Crystal record: Fr2BaPbF6 (R3)

This crystal was modelled from FrPbF3 (R3c; itself a constructed crystal) by replacing 50% of the Pb by Ba in an ordered pattern.

Structure relaxed by HSE06 in a DFT program. Relaxed separately: r2SCAN, r2SCAN+SOC and the hybrid B3LYP+SOC.

Computing times, on virtual CPUs of a shared AMD EPYC server
Method | k-points | One run
HSE06 | 5×5×5 | 65 s on 6 CPUs
r2SCAN | 5×5×5 | 1.7 min on 1 CPU
r2SCAN+SOC | 5×5×5 | 96 s on 2 CPUs
B3LYP+SOC | 3×3×3 | 3.3 min on 8 CPUs
One run is the wall time to compute the 10-atom cell from scratch, at fixed geometry with those k-points, plus any analysis of its bands, orbitals and charges, which differs between methods. Semilocal runs correct the energies, forces and stresses of B3LYP+SOC for a coarse k-mesh, and a single run's time leaves them out.

The B3LYP+SOC k-mesh misses a band edge, which was reached by a step of 0.19 eV along the r2SCAN bands. B3LYP is a global hybrid with parameters that were fitted to molecules.

The crystal is trigonal (R3). Its primitive cell in extended XYZ format, in Å:
10
Lattice="3.5257 2.0356 5.6817 -3.5257 2.0356 5.6817 0 -4.0712 5.6817" pbc="T T T"
F -1.536 -1.38 5.838
F 1.964 -0.64 5.838
F -0.427 2.021 5.838
F -3.142 -0.105 8.618
F 1.481 2.774 8.618
F 1.662 -2.669 8.618
Ba 0 0 4.313
Pb 0 0 12.847
Fr 0 0 17.023
Fr 0 0 8.507

Fr has 6 F at 3.10 to 3.37 Å; Ba has 6 F at 2.57 Å; Pb has 6 F at 2.45 to 2.48 Å.

At 0 K, HSE06 finds no imaginary vibration at the zone centre, though PBEsol in a DFT program finds a vibration that is very soft or unstable. Its HSE06 energy of mixing from FrPbF3 and FrBaF3 in the R3c structure is +4 meV/atom.

Method | Band gap (eV) | Formation energy (eV/atom) | Volume per atom (Å³) | Harmonic-mean electron mass (m_e)
HSE06 | 5.99 | −2.972 | 24.47 | n/a
r2SCAN | 5.13 | −3.121 | 24.02 | 0.803
r2SCAN+SOC | 4.75 | −3.083 | 23.98 | 1.657
B3LYP+SOC | 6.01 | n/a | 25.18 | n/a

In HSE06 the gap is indirect.